Relaxed structures from a DFT study of an O vacancy near the interface of Al2O3 on GaN(0001)

They can include metastable forms and reference structures, such as a clean host or a free molecule. Learned potentials proposed many of the starting structures, and made any amorphous part.

A periodic cell (Al52Ga75H4N75O78, charge +2), relaxed in r2SCAN:
284
Lattice="11.4785 0 0 -0.4415 11.47 0 -0.3313 -0.3754 23.6772" pbc="T T T"
N 7.878 5.491 0.037
N 0.817 10.091 0.034
N 8.756 2.453 0.115
N 2.543 4.001 0.087
N 10.974 4.785 0.141
N 6.554 0.167 0.236
N 0.351 1.689 0.195
N 4.77 6.257 0.178
N 6.978 8.55 0.165
N 3.921 9.358 0.202
N 1.701 7.06 0.254
N 10.065 7.838 0.287
N 9.175 10.895 0.28
Ga 5.175 1.479 0.68
Ga 2.171 2.191 0.711
Ga 7.369 3.735 0.682
Ga 10.488 3.006 0.782
Ga 4.33 4.461 0.759
Ga 1.245 5.244 0.814
Ga 9.589 6.01 0.806
Ga 6.573 6.746 0.787
Ga 3.496 7.566 0.827
Ga 0.36 8.36 0.835
Ga 5.684 9.826 0.842
Ga 2.561 10.623 0.756
Ga 10.984 11.338 0.804
Ga 8.312 0.728 0.856
Ga 8.702 9.087 0.887
N 5.184 1.446 2.667
N 2.109 2.203 2.679
N 10.496 2.974 2.727
N 7.392 3.733 2.677
N 4.307 4.492 2.718
N 6.529 6.79 2.742
N 2.54 10.624 2.716
N 10.951 11.376 2.744
N 8.284 0.695 2.782
N 1.227 5.269 2.751
N 9.606 6.023 2.754
N 3.437 7.566 2.761
N 0.353 8.336 2.769
N 8.72 9.096 2.81
N 5.647 9.859 2.775
Ga 3.431 0.939 3.344
Ga 5.637 3.218 3.337
Ga 6.504 0.19 3.375
Ga 0.346 1.7 3.358
Ga 8.718 2.487 3.373
Ga 2.545 3.979 3.361
Ga 10.934 4.755 3.38
Ga 7.836 5.501 3.366
Ga 4.76 6.276 3.362
Ga 1.671 7.053 3.393
Ga 10.056 7.81 3.39
Ga 6.954 8.572 3.412
Ga 3.867 9.36 3.378
Ga 0.793 10.116 3.404
Ga 9.173 10.889 3.401
N 6.495 0.191 5.331
N 3.409 0.939 5.307
N 0.318 1.695 5.318
N 8.71 2.475 5.332
N 5.623 3.23 5.3
N 2.518 3.989 5.322
N 10.913 4.755 5.332
N 7.823 5.521 5.322
N 4.738 6.299 5.318
N 1.646 7.057 5.341
N 10.042 7.816 5.344
N 3.849 9.364 5.333
N 6.943 8.594 5.36
N 0.765 10.112 5.35
N 9.157 10.888 5.352
Ga 4.296 4.508 5.917
Ga 11.364 -0.085 5.983
Ga 8.263 0.689 5.968
Ga 5.165 1.46 5.953
Ga 2.078 2.199 5.951
Ga 10.477 2.971 5.964
Ga 7.38 3.743 5.959
Ga 1.192 5.275 5.957
Ga 9.585 6.031 5.958
Ga 6.507 6.801 5.955
Ga 3.412 7.576 5.952
Ga 0.322 8.329 5.985
Ga 8.722 9.097 5.972
Ga 5.612 9.88 5.966
Ga 2.524 10.634 5.971
N 11.356 -0.105 7.947
N 8.248 0.682 7.934
N 5.137 1.476 7.917
N 2.048 2.192 7.916
N 10.463 2.962 7.93
N 7.365 3.748 7.921
N 4.274 4.526 7.867
N 1.159 5.287 7.922
N 9.564 6.031 7.913
N 6.5 6.822 7.911
N 3.393 7.593 7.913
N 0.31 8.328 7.949
N 8.722 9.097 7.928
N 5.593 9.902 7.928
N 2.499 10.639 7.933
Ga 8.689 2.466 8.549
Ga 5.586 3.262 8.521
Ga 2.502 3.996 8.452
Ga 4.724 6.312 8.486
Ga 6.938 8.627 8.51
Ga 3.828 9.38 8.547
Ga 6.466 0.225 8.567
Ga 3.385 0.942 8.56
Ga 0.284 1.67 8.575
Ga 10.861 4.757 8.553
Ga 7.807 5.535 8.554
Ga 1.639 7.066 8.559
Ga 10.024 7.796 8.572
Ga 0.757 10.095 8.604
Ga 9.142 10.883 8.573
N 2.48 3.989 10.376
N 4.719 6.333 10.429
N 6.41 0.294 10.543
N 8.67 2.473 10.505
N 5.549 3.314 10.489
N 10.818 4.745 10.533
N 7.772 5.537 10.53
N 10.019 7.761 10.531
N 6.932 8.678 10.454
N 3.812 9.413 10.516
N 9.139 10.888 10.534
N 3.348 0.951 10.554
N 0.245 1.62 10.57
N 1.658 7.046 10.552
N 0.776 10.043 10.603
Ga 2.004 2.238 11.039
Ga 4.194 4.587 11.011
Ga 1.16 5.233 10.973
Ga 6.465 6.875 11.028
Ga 10.423 2.939 11.124
Ga 7.334 3.743 11.078
Ga 3.438 7.615 11.09
Ga 8.718 9.104 11.093
Ga 5.598 9.946 11.062
Ga 8.222 0.688 11.187
Ga 5.064 1.584 11.165
Ga 0.289 8.24 11.22
Ga 2.507 10.653 11.21
Ga -0.585 11.273 11.248
Ga 9.504 6.018 11.261
H 8.216 0.651 12.727
O 1.825 2.571 12.842
O 0.978 5.074 12.804
O 6.539 7.288 12.821
O 7.306 3.354 12.949
O 3.835 4.732 12.868
O 3.86 7.622 12.899
O 8.992 8.914 12.927
O 5.398 10.009 12.911
O 4.651 2.176 13.01
O 10.414 2.953 13.091
O 9.04 6.079 13.147
O 0.152 7.852 13.118
O -0.362 10.659 13.063
O 2.595 10.949 13.296
Al 8.101 7.577 13.633
Al 0.534 3.585 13.736
Al 3.187 3.198 13.804
Al 5.339 8.346 13.814
Al 8.789 2.848 13.937
Al 3.88 6.174 13.903
Al 0.763 6.402 13.923
Al 5.824 3.117 13.962
Al 4.259 10.813 14
Al 10.48 9.082 14.066
Al 1.006 10.9 14.172
O 8.77 1.238 14.763
O 2.336 6.274 14.77
O 6.986 8.539 14.831
O -0.266 5.26 14.889
Al 9.36 5.715 14.944
O 4.461 3.795 14.999
O 5.061 6.822 15.025
O 4.375 9.418 15.048
O 5.382 0.599 15.097
O 1.659 3.219 15.15
O 9.627 7.622 15.107
O 0.729 0.716 15.159
O 9.024 3.992 15.202
O 0.685 9.46 15.183
O 9.509 10.248 15.224
Al 10.365 0.487 15.308
O 6.847 2.814 15.349
Al 7.159 1.042 15.639
O 7.528 5.879 15.65
Al 8.036 9.544 15.886
Al 6.497 7.257 16.125
Al 7.558 4.181 16.364
Al 0.905 2.099 16.513
Al 2.456 6.533 16.511
O 7.214 10.949 16.492
O 10.576 1.614 16.638
Al 4.423 4.028 16.746
Al -0.098 5.198 16.686
Al 4.142 9.161 16.737
Al 4.825 0.899 16.8
O 2.673 8.232 16.821
O 0.745 6.724 16.889
Al 0.949 8.889 16.86
O 9.741 5.83 16.959
Al 9.6 7.601 17.102
O 7.955 8.23 17.081
O 3.943 2.367 17.236
O 6.407 1.39 17.327
O 0.275 3.662 17.428
O 6.008 4.494 17.418
O 3.242 5.226 17.381
O 5.36 7.997 17.362
O 10.723 8.928 17.424
O 4.077 10.774 17.51
O 8.629 3.786 17.799
Al 9.729 2.443 17.916
O 1.687 1.392 18.022
Al 7.373 0.205 18.107
O 1.569 9.795 18.411
O 8.741 1.105 18.581
Al 9.111 5.339 18.73
Al 3.348 2.308 18.957
O 9.71 7.198 19.009
Al 1.634 -0.045 19.122
Al 5.113 7.65 19.086
Al 10.338 9.358 19.108
O 2.219 3.676 19.34
Al 5.941 4.614 19.263
O 8.73 10.118 19.327
O 6.017 10.745 19.28
O -0.547 11.059 19.261
O 10.707 2.23 19.408
Al 0.411 3.532 19.356
O 10.804 4.988 19.361
Al 2.97 5.327 19.406
O 4.681 5.984 19.409
O 1.719 6.646 19.442
O 3.801 8.821 19.41
Al 4.199 10.643 19.45
O 3.479 0.584 19.574
Al 1.985 8.454 19.64
Al 10.001 0.565 19.693
O 4.851 3.232 19.661
O 7.593 5.181 19.721
Al -0.163 6.682 19.822
Al 7.205 9.605 19.888
O 6.545 8.04 19.954
O 0.147 8.503 20.061
O 1.638 -0.295 21.097
O 6.775 2.079 21.324
O 0.58 3.659 21.288
O 3.08 5.13 21.31
O 9.379 0.652 21.385
O 4.027 10.615 21.35
O 3.426 2.272 21.546
O 5.836 4.76 21.501
O 10.799 6.305 21.542
O 2.077 8.648 21.459
Al 5.27 2.914 21.564
O 9.015 3.848 21.577
O 7.305 9.727 21.644
Al 3.188 0.45 21.701
Al 7.643 5.123 21.668
O 8.054 6.911 21.739
O 4.854 7.631 21.741
O 10.07 9.276 21.724
Al 0.519 9.598 21.768
Al 8.378 2.139 21.915
Al 2.267 3.637 21.883
Al 6.661 8.05 21.922
Al 10.65 4.514 21.953
Al 4.51 5.883 22.003
Al 3.692 8.99 22.037
Al 9.659 7.531 22.139
Al 8.809 10.491 22.142
H 6.256 -0.241 22.892
H -0.001 1.295 22.851
H 1.369 6.708 22.911
N 5.279 2.859 23.641
N 3.107 0.506 23.658

A periodic cell (Al52Ga75H4N75O78, charge +2), relaxed in r2SCAN:
284
Lattice="11.4785 0 0 -0.4415 11.47 0 -0.3313 -0.3754 23.6772" pbc="T T T"
N 7.893 5.508 0.049
N 0.814 10.103 0.043
N 8.775 2.463 0.13
N 2.557 4.019 0.067
N 10.982 4.799 0.129
N 6.555 0.182 0.231
N 0.354 1.701 0.197
N 4.761 6.278 0.178
N 6.974 8.563 0.159
N 3.909 9.375 0.185
N 1.698 7.076 0.262
N 10.065 7.848 0.313
N 9.172 10.902 0.293
Ga 5.174 1.49 0.667
Ga 2.169 2.213 0.704
Ga 7.391 3.75 0.687
Ga 2.556 10.645 0.746
Ga 10.503 3.025 0.787
Ga 4.329 4.486 0.763
Ga 1.247 5.258 0.809
Ga 9.603 6.017 0.819
Ga 6.574 6.757 0.782
Ga 3.491 7.586 0.833
Ga 5.675 9.837 0.827
Ga 10.984 11.349 0.81
Ga 8.315 0.739 0.863
Ga 0.361 8.375 0.851
Ga 8.696 9.096 0.897
N 5.186 1.454 2.656
N 2.114 2.216 2.674
N 10.508 2.985 2.734
N 7.398 3.739 2.679
N 4.31 4.5 2.719
N 6.531 6.794 2.74
N 2.543 10.636 2.71
N 8.289 0.7 2.788
N 1.234 5.275 2.751
N 9.617 6.025 2.767
N 3.439 7.573 2.767
N 0.358 8.343 2.784
N 8.722 9.099 2.818
N 5.647 9.862 2.765
N 10.957 11.385 2.75
Ga 3.431 0.948 3.34
Ga 5.641 3.224 3.334
Ga 6.504 0.192 3.365
Ga 0.355 1.707 3.365
Ga 8.73 2.495 3.371
Ga 2.55 3.987 3.368
Ga 10.946 4.761 3.397
Ga 7.842 5.51 3.369
Ga 4.763 6.284 3.367
Ga 1.675 7.056 3.405
Ga 10.06 7.814 3.4
Ga 6.954 8.575 3.411
Ga 3.867 9.369 3.378
Ga 0.799 10.124 3.411
Ga 9.182 10.89 3.404
N 6.5 0.181 5.32
N 3.407 0.941 5.303
N 0.333 1.697 5.326
N 8.727 2.479 5.328
N 5.626 3.23 5.298
N 2.525 3.991 5.331
N 7.831 5.523 5.325
N 4.742 6.296 5.326
N 3.85 9.362 5.335
N 10.927 4.756 5.353
N 1.651 7.052 5.357
N 10.049 7.812 5.355
N 6.95 8.586 5.358
N 0.774 10.112 5.359
N 9.175 10.878 5.355
Ga 8.277 0.685 5.939
Ga 5.167 1.451 5.938
Ga 7.389 3.742 5.947
Ga 4.3 4.506 5.932
Ga 11.378 -0.081 5.995
Ga 2.088 2.205 5.969
Ga 10.494 2.968 5.978
Ga 1.206 5.271 5.989
Ga 9.593 6.029 5.973
Ga 6.51 6.796 5.963
Ga 3.417 7.574 5.963
Ga 0.328 8.328 5.995
Ga 8.725 9.089 5.98
Ga 5.618 9.865 5.96
Ga 2.531 10.637 5.979
N 8.272 0.668 7.889
N 5.141 1.446 7.891
N 2.066 2.204 7.938
N 10.489 2.952 7.95
N 7.378 3.739 7.902
N 4.283 4.515 7.889
N 9.569 6.024 7.932
N 6.499 6.804 7.923
N 3.398 7.583 7.928
N 8.723 9.077 7.942
N 5.604 9.864 7.92
N 2.508 10.639 7.942
N -0.101 -0.097 7.964
N 1.179 5.275 7.966
N 0.313 8.321 7.959
Ga 6.495 0.196 8.499
Ga 8.697 2.448 8.515
Ga 5.603 3.224 8.488
Ga 2.524 3.989 8.521
Ga 4.726 6.302 8.509
Ga 6.942 8.597 8.533
Ga 3.388 0.945 8.585
Ga 0.322 1.673 8.619
Ga 10.868 4.752 8.575
Ga 7.806 5.52 8.561
Ga 1.644 7.068 8.58
Ga 10.035 7.787 8.597
Ga 3.83 9.375 8.553
Ga 0.768 10.086 8.618
Ga 9.155 10.872 8.551
N 6.479 0.229 10.432
N 5.579 3.222 10.434
N 8.671 2.442 10.455
N 2.531 4.001 10.48
N 7.752 5.517 10.538
N 4.708 6.313 10.472
N 6.927 8.624 10.504
N 3.806 9.409 10.524
N 9.155 10.863 10.5
N 3.356 0.966 10.571
N 0.307 1.636 10.646
N 10.822 4.741 10.561
N 1.659 7.058 10.574
N 10.028 7.75 10.567
N 0.78 10.029 10.608
Ga 4.309 4.515 11.005
Ga 1.169 5.252 11.001
Ga 5.603 9.943 11.021
Ga 8.24 0.659 11.15
Ga 5.158 1.463 11.103
Ga 10.398 2.915 11.084
Ga 7.335 3.7 11.058
Ga 6.451 6.839 11.088
Ga 3.429 7.62 11.117
Ga 8.721 9.095 11.094
Ga 2.066 2.266 11.224
Ga 2.494 10.669 11.23
Ga -0.586 11.264 11.222
Ga 9.478 6.011 11.284
Ga 0.295 8.237 11.281
H 8.261 0.594 12.681
O 0.987 5.132 12.826
O 7.203 3.308 12.879
O 4.635 4.532 12.928
O 8.882 8.898 12.937
O 5.36 10.163 12.857
O 5.054 1.51 12.978
O 1.857 2.779 13.038
O 10.238 2.926 13.027
O 6.318 7.186 12.969
O 3.853 7.641 12.957
O -0.443 10.614 13.019
O 8.864 6.087 13.128
O 0.161 7.85 13.201
O 2.495 11.057 13.228
Al 0.237 3.683 13.669
Al 4.41 6.137 13.727
Al 7.984 7.576 13.677
Al 5.566 3.06 13.8
Al 5.22 8.635 13.797
Al 4.248 11.246 13.839
Al 8.596 2.847 13.894
Al 10.412 9.092 14.047
Al 0.777 6.404 14.084
Al 0.909 11.023 14.108
Al 2.693 3.836 14.238
O 2.768 5.678 14.449
O 10.974 5.161 14.621
O 8.573 1.254 14.735
Al 9.271 5.697 14.915
O 6.857 8.585 14.856
O 0.5 0.882 14.959
O 4.297 9.637 14.968
O 4.168 3.442 15.095
O 9.55 7.617 15.064
Al 10.176 0.533 15.239
O 8.87 3.985 15.166
O 0.673 9.636 15.177
O 9.427 10.262 15.217
O 5.242 0.658 15.292
O 6.645 2.899 15.269
O 1.19 3.512 15.299
O 4.853 6.772 15.33
Al 6.983 1.137 15.672
O 7.489 5.94 15.722
Al 7.942 9.611 15.91
O 1.036 6.489 15.97
Al 2.896 6.505 16.113
Al 6.454 7.321 16.204
Al 7.452 4.175 16.331
Al 0.075 4.976 16.355
Al 0.679 2.029 16.49
O 7.135 11.019 16.528
O 10.38 1.591 16.622
O 2.692 8.203 16.671
Al 4.118 9.263 16.652
Al 4.371 3.92 16.801
Al 1.049 9.016 16.772
O 9.972 5.801 16.876
Al 4.709 0.947 16.953
Al 9.614 7.548 16.995
O 7.974 8.258 17.058
O 3.222 5.216 17.317
O 6.343 1.482 17.393
O 5.953 4.481 17.416
O 5.351 8.158 17.39
O 10.858 8.755 17.367
O 3.891 2.387 17.541
O 0.124 3.606 17.506
O 4.033 10.779 17.583
O 1.549 1.131 17.698
O 8.59 3.828 17.76
Al 9.7 2.482 17.959
Al 7.319 0.285 18.143
O 1.591 9.765 18.372
O 8.695 1.149 18.666
Al 9.139 5.335 18.675
O 9.682 7.164 18.935
Al 1.607 -0.049 18.99
Al 10.338 9.317 19.01
Al 5.075 7.7 19.089
Al 5.972 4.686 19.242
O -0.56 11.01 19.192
Al 3.528 2.4 19.328
O 2.217 3.672 19.334
Al 2.919 5.37 19.279
O 4.657 6.011 19.347
O 1.617 6.646 19.297
O 8.733 10.085 19.282
O 5.99 10.775 19.307
O 10.734 2.18 19.424
Al 0.383 3.533 19.382
O 10.736 4.954 19.48
O 3.743 8.81 19.462
Al 4.156 10.632 19.464
O 3.393 0.589 19.569
Al 1.924 8.442 19.624
Al 10.004 0.527 19.68
O 7.613 5.213 19.709
O 5.008 3.286 19.793
Al -0.228 6.677 19.818
O 6.522 8.06 19.949
Al 7.198 9.624 19.87
O 0.096 8.497 20.038
O 1.582 -0.305 21.096
O 0.579 3.665 21.298
O 3.064 5.185 21.257
O 3.975 10.627 21.345
O 9.408 0.638 21.391
O 6.811 2.059 21.385
O 3.389 2.299 21.411
O 2.025 8.617 21.451
Al 5.378 2.983 21.64
O 9.011 3.859 21.588
O 5.862 4.839 21.553
O 10.802 6.345 21.562
O 7.31 9.741 21.629
Al 3.123 0.446 21.676
Al 7.666 5.16 21.669
O 8.06 6.942 21.739
O 4.842 7.654 21.737
O 10.068 9.281 21.758
Al 0.484 9.604 21.769
Al 8.423 2.137 21.928
Al 2.262 3.695 21.864
Al 10.645 4.541 21.924
Al 6.654 8.07 21.912
Al 4.49 5.916 22
Al 3.649 8.989 22.011
Al 9.658 7.553 22.17
Al 8.809 10.493 22.156
H 6.267 -0.22 22.888
H -0.003 1.302 22.853
H 1.361 6.736 22.919
N 3.101 0.539 23.632
N 5.281 2.883 23.64

A periodic cell (Al52Ga75H4N75O78), relaxed in r2SCAN:
284
Lattice="11.4785 0 0 -0.4415 11.47 0 -0.3313 -0.3754 23.6772" pbc="T T T"
N 7.87 5.512 0.042
N 0.797 10.104 0.034
N 8.747 2.47 0.114
N 2.53 4.018 0.086
N 10.96 4.801 0.123
N 6.544 0.186 0.233
N 0.342 1.7 0.191
N 4.754 6.28 0.166
N 1.689 7.076 0.249
N 6.967 8.568 0.15
N 3.908 9.382 0.188
N 10.051 7.847 0.289
N 9.159 10.902 0.284
Ga 5.165 1.497 0.675
Ga 2.163 2.206 0.705
Ga 7.362 3.751 0.677
Ga 2.548 10.642 0.744
Ga 10.482 3.022 0.769
Ga 4.318 4.483 0.751
Ga 1.229 5.256 0.803
Ga 9.584 6.017 0.803
Ga 6.561 6.763 0.771
Ga 3.487 7.587 0.815
Ga 0.348 8.371 0.83
Ga 5.673 9.841 0.826
Ga 10.97 11.349 0.798
Ga 8.305 0.745 0.852
Ga 8.689 9.095 0.885
N 5.19 1.448 2.665
N 2.118 2.207 2.675
N 10.509 2.978 2.721
N 7.402 3.735 2.675
N 4.313 4.496 2.713
N 1.233 5.27 2.744
N 6.536 6.794 2.731
N 2.545 10.629 2.709
N 10.959 11.381 2.741
N 8.293 0.698 2.779
N 9.619 6.022 2.753
N 3.442 7.57 2.753
N 0.36 8.338 2.766
N 8.728 9.097 2.808
N 5.653 9.861 2.762
Ga 3.438 0.941 3.344
Ga 5.646 3.22 3.333
Ga 6.512 0.19 3.369
Ga 0.359 1.703 3.361
Ga 8.734 2.49 3.37
Ga 2.554 3.982 3.36
Ga 10.948 4.755 3.387
Ga 7.846 5.504 3.358
Ga 4.767 6.279 3.356
Ga 1.678 7.05 3.392
Ga 10.065 7.809 3.389
Ga 6.96 8.574 3.405
Ga 3.873 9.363 3.371
Ga 0.801 10.118 3.404
Ga 9.185 10.889 3.399
N 6.522 0.175 5.319
N 3.429 0.931 5.305
N 0.354 1.689 5.319
N 8.748 2.465 5.326
N 5.649 3.218 5.294
N 2.544 3.978 5.319
N 10.949 4.744 5.34
N 7.855 5.513 5.309
N 4.762 6.287 5.309
N 1.667 7.039 5.34
N 10.068 7.804 5.339
N 6.969 8.585 5.347
N 3.87 9.354 5.323
N 0.791 10.103 5.349
N 9.19 10.877 5.347
Ga 7.414 3.733 5.948
Ga 4.32 4.494 5.923
Ga 6.535 6.789 5.945
Ga 3.435 7.564 5.949
Ga -0.082 -0.088 5.995
Ga 8.292 0.676 5.961
Ga 5.191 1.441 5.951
Ga 2.111 2.195 5.976
Ga 10.516 2.958 5.98
Ga 1.23 5.256 5.987
Ga 9.617 6.019 5.963
Ga 0.35 8.317 5.988
Ga 8.749 9.085 5.971
Ga 5.636 9.863 5.964
Ga 2.552 10.625 5.981
N 8.293 0.656 7.914
N 5.18 1.434 7.898
N 2.106 2.186 7.939
N 10.528 2.94 7.942
N 7.426 3.726 7.895
N 4.319 4.497 7.865
N 9.615 6.009 7.913
N 6.545 6.798 7.887
N 3.426 7.564 7.895
N 0.351 8.303 7.943
N 8.765 9.076 7.919
N 5.629 9.864 7.914
N 2.542 10.618 7.933
N -0.07 -0.106 7.953
N 1.223 5.248 7.958
Ga 8.746 2.436 8.537
Ga 5.646 3.22 8.492
Ga 2.577 3.966 8.543
Ga 7.849 5.516 8.549
Ga 4.769 6.29 8.477
Ga 6.979 8.598 8.512
Ga 6.513 0.184 8.562
Ga 3.43 0.92 8.596
Ga 0.36 1.659 8.631
Ga 10.911 4.738 8.581
Ga 1.682 7.044 8.577
Ga 10.069 7.776 8.582
Ga 3.861 9.342 8.557
Ga 0.798 10.072 8.613
Ga 9.193 10.864 8.568
N 5.653 3.233 10.412
N 4.776 6.306 10.39
N 6.986 8.633 10.444
N 6.488 0.216 10.514
N 8.754 2.427 10.476
N 2.608 3.961 10.503
N 7.824 5.516 10.51
N 10.069 7.74 10.535
N 3.842 9.339 10.508
N 9.208 10.86 10.512
N 3.41 0.912 10.562
N 0.36 1.62 10.633
N 10.883 4.73 10.559
N 1.694 7.015 10.556
N 0.811 10.01 10.583
Ga 7.411 3.702 11.033
Ga 4.395 4.539 11.044
Ga 1.233 5.204 11.008
Ga 10.488 2.914 11.138
Ga 6.501 6.833 11.058
Ga 3.485 7.538 11.129
Ga 8.763 9.083 11.087
Ga 5.632 9.882 11.062
Ga 8.283 0.646 11.174
Ga 5.166 1.511 11.175
Ga 2.138 2.208 11.231
Ga 0.338 8.222 11.244
Ga 2.545 10.603 11.22
Ga 9.538 6.008 11.276
Ga -0.525 11.254 11.258
H 8.328 0.583 12.707
O 4.859 4.766 12.848
O 1.125 5.041 12.844
O 6.541 7.319 12.826
O 4.858 1.962 12.942
O 7.378 3.368 12.864
O 3.829 7.348 12.932
O 9.015 8.917 12.919
O 5.304 9.883 12.874
O 1.877 2.487 13.066
O 10.432 2.994 13.081
O 9.024 6.112 13.134
O 0.196 7.844 13.145
O -0.326 10.655 13.053
O 2.544 10.867 13.17
Al 5.671 3.345 13.682
Al 8.079 7.623 13.655
Al 0.545 3.593 13.787
Al 5.226 8.241 13.814
Al 8.778 2.899 13.871
Al 0.834 6.39 13.938
Al 4.198 10.785 13.942
Al 3.993 5.855 14.019
Al 10.495 9.126 14.067
Al 1.009 11.051 14.208
Al 2.888 2.405 14.597
O 8.646 1.334 14.743
O -0.299 5.253 14.831
O 2.371 6.218 14.821
O 6.933 8.571 14.849
Al 9.336 5.731 14.917
O 5.494 0.422 14.999
O 4.042 3.916 14.964
O 4.224 9.34 14.981
O 5.065 6.775 15.085
O 9.657 7.625 15.105
O 0.447 0.748 15.155
O 6.582 2.989 15.221
O 8.969 4.001 15.186
O 0.668 9.588 15.207
O 9.409 10.233 15.196
Al 10.14 0.483 15.354
O 1.331 3.16 15.377
Al 7 1.164 15.55
O 7.53 5.936 15.616
Al 7.927 9.613 15.922
Al 6.477 7.286 16.133
Al 7.45 4.22 16.282
Al 4.502 0.938 16.491
O 7.229 11.079 16.526
Al 0.634 1.975 16.621
Al -0.176 5.06 16.632
Al 2.365 6.532 16.553
Al 4.338 4.092 16.721
Al 4.046 9.18 16.685
O 10.344 1.432 16.812
O 2.543 8.256 16.873
Al 0.952 9.159 16.893
O 9.705 5.824 16.955
O 0.702 6.487 16.988
Al 9.621 7.615 17.034
O 7.958 8.256 17.078
O 6.161 1.458 17.175
O 3.854 2.488 17.295
O 5.307 8.061 17.349
O 5.931 4.596 17.378
O 10.749 8.938 17.434
O 3.965 10.805 17.44
O -0.054 3.546 17.514
O 3.221 5.295 17.465
O 8.492 3.817 17.771
Al 7.154 0.375 18.047
Al 9.589 2.475 17.998
O 1.521 1.414 18.095
O 1.546 9.903 18.477
O 8.507 1.194 18.717
Al 9.057 5.362 18.694
Al 3.327 2.376 18.98
O 9.7 7.236 18.992
Al 5.066 7.702 19.07
Al 10.264 9.333 19.119
Al 1.527 0.021 19.209
Al 5.899 4.67 19.213
O 5.903 10.825 19.236
Al 4.086 10.695 19.348
O -0.636 11.05 19.312
Al 0.305 3.485 19.392
O 2.131 3.706 19.351
Al 2.922 5.357 19.393
O 3.742 8.851 19.408
O 8.673 10.141 19.358
O 10.561 2.209 19.502
O 10.705 4.974 19.454
O 4.653 6.039 19.46
O 1.679 6.677 19.488
O 3.399 0.65 19.595
Al 1.938 8.483 19.645
Al 9.852 0.524 19.676
O 4.825 3.3 19.691
O 7.543 5.225 19.715
Al -0.193 6.687 19.804
O 6.494 8.123 19.938
Al 7.101 9.719 19.87
O 0.109 8.53 20.073
O 1.579 -0.245 21.137
O 0.537 3.636 21.316
O 3.042 5.155 21.315
O 3.978 10.651 21.318
O 9.315 0.648 21.41
O 6.736 2.102 21.35
O 5.814 4.794 21.545
O 2.039 8.69 21.466
O 3.408 2.311 21.558
Al 5.248 2.962 21.567
O 8.966 3.874 21.586
O 10.787 6.339 21.553
O 7.233 9.784 21.64
Al 3.167 0.485 21.678
Al 7.609 5.151 21.657
O 8.023 6.943 21.727
O 4.827 7.671 21.745
O 10.024 9.284 21.738
Al 0.474 9.621 21.762
Al 8.351 2.152 21.903
Al 2.235 3.661 21.876
Al 10.611 4.54 21.916
Al 6.631 8.09 21.889
Al 4.481 5.92 21.977
Al 3.664 9.034 22.011
Al 9.633 7.545 22.14
Al 8.761 10.497 22.143
H -0.009 1.304 22.847
H 6.249 -0.217 22.889
H 1.353 6.724 22.906
N 3.097 0.526 23.652
N 5.267 2.879 23.654
